Relaxed crystal structures

Y3Tl5 (Cmcm), relaxed in r2SCAN+rVV10:
{"group": "Cmcm", "cell": {"a": 9.968, "b": 8.067, "c": 10.42}, "sites": [["Y", "4c", 0, 0.1183, 0.25], ["Y", "8e", 0.295, 0, 0], ["Tl", "4c", 0, 0.5051, 0.25], ["Tl", "8f", 0, 0.1958, 0.5391], ["Tl", "8g", 0.2199, 0.7926, 0.25]]}

Y2Tl (P63/mmc), relaxed in r2SCAN+rVV10:
{"group": "P6_3/mmc", "cell": {"a": 5.366, "c": 6.715}, "sites": [["Y", "2a", 0, 0, 0], ["Y", "2d", "1/3", "2/3", 0.75], ["Tl", "2c", "1/3", "2/3", 0.25]]}

YMgTl (P-62m), relaxed in r2SCAN+rVV10:
{"group": "P-62m", "cell": {"a": 7.507, "c": 4.614}, "sites": [["Y", "3f", 0.5711, 0, 0], ["Mg", "3g", 0.2428, 0, 0.5], ["Tl", "2d", "1/3", "2/3", 0.5], ["Tl", "1a", 0, 0, 0]]}

Y2Tl2C (P-3m1), relaxed in r2SCAN+rVV10:
{"group": "P-3m1", "cell": {"a": 3.634, "c": 10.136}, "sites": [["C", "1a", 0, 0, 0], ["Y", "2d", "1/3", "2/3", 0.1308], ["Tl", "2d", "2/3", "1/3", 0.385]]}

Y2Tl2N (P-3m1), relaxed in r2SCAN+rVV10:
{"group": "P-3m1", "cell": {"a": 3.544, "c": 9.994}, "sites": [["N", "1a", 0, 0, 0], ["Y", "2d", "1/3", "2/3", 0.1293], ["Tl", "2d", "2/3", "1/3", 0.3822]]}

TlYO (P4/nmm), relaxed in r2SCAN+rVV10:
{"group": "P4/nmm", "origin": 2, "cell": {"a": 3.942, "c": 7.872}, "sites": [["O", "2a", 0.75, 0.25, 0], ["Y", "2c", 0.25, 0.25, 0.1333], ["Tl", "2c", 0.25, 0.25, 0.5946]]}

YTl2O (P4/nmm), relaxed in r2SCAN+rVV10:
{"group": "P4/nmm", "origin": 2, "cell": {"a": 4.003, "c": 10.853}, "sites": [["O", "2a", 0.75, 0.25, 0], ["Y", "2c", 0.25, 0.25, 0.0949], ["Tl", "2c", 0.25, 0.25, 0.7166], ["Tl", "2c", 0.25, 0.25, 0.4227]]}

YTl3O (P4/nmm), relaxed in r2SCAN+rVV10:
{"group": "P4/nmm", "origin": 2, "cell": {"a": 3.897, "c": 15.766}, "sites": [["O", "2a", 0.75, 0.25, 0], ["Y", "2c", 0.25, 0.25, 0.0684], ["Tl", "2c", 0.25, 0.25, 0.7961], ["Tl", "2c", 0.25, 0.25, 0.3124], ["Tl", "2c", 0.25, 0.25, 0.5641]]}

YTl2O (P4/nmm), relaxed in r2SCAN:
{"group": "P4/nmm", "origin": 2, "cell": {"a": 4.03, "c": 10.913}, "sites": [["O", "2a", 0.75, 0.25, 0], ["Y", "2c", 0.25, 0.25, 0.0936], ["Tl", "2c", 0.25, 0.25, 0.7168], ["Tl", "2c", 0.25, 0.25, 0.4236]]}

Y2Tl3O2 (I4/mmm), relaxed in r2SCAN+rVV10:
{"group": "I4/mmm", "cell": {"a": 3.942, "c": 19.115}, "sites": [["O", "4d", 0, 0.5, 0.25], ["Y", "4e", 0, 0, 0.1948], ["Tl", "2a", 0, 0, 0], ["Tl", "4e", 0, 0, 0.4166]]}

Y2Tl5O2 (I4/mmm), relaxed in r2SCAN+rVV10:
{"group": "I4/mmm", "cell": {"a": 3.962, "c": 26.282}, "sites": [["O", "4d", 0, 0.5, 0.25], ["Y", "4e", 0, 0, 0.29], ["Tl", "2a", 0, 0, 0], ["Tl", "4e", 0, 0, 0.433], ["Tl", "4e", 0, 0, 0.1314]]}

Y2Tl3O2 (P4/nmm), relaxed in r2SCAN+rVV10:
{"group": "P4/nmm", "origin": 2, "cell": {"a": 3.973, "c": 18.775}, "sites": [["O", "4f", 0.75, 0.25, 0.2086], ["Y", "2c", 0.25, 0.25, 0.8472], ["Y", "2c", 0.25, 0.25, 0.2635], ["Tl", "2c", 0.25, 0.25, 0.0397], ["Tl", "2c", 0.25, 0.25, 0.6263], ["Tl", "2c", 0.25, 0.25, 0.4551]]}

Y2Tl3O2 (P4/mmm), relaxed in r2SCAN+rVV10:
{"group": "P4/mmm", "cell": {"a": 3.882, "c": 20.594}, "sites": [["Tl", "1a", 0, 0, 0], ["Y", "2h", 0.5, 0.5, 0.1054], ["O", "4i", 0, 0.5, 0.1589], ["Y", "2g", 0, 0, 0.2109], ["Tl", "2h", 0.5, 0.5, 0.3171], ["Tl", "2g", 0, 0, 0.4024], ["Tl", "1d", 0.5, 0.5, 0.5]]}
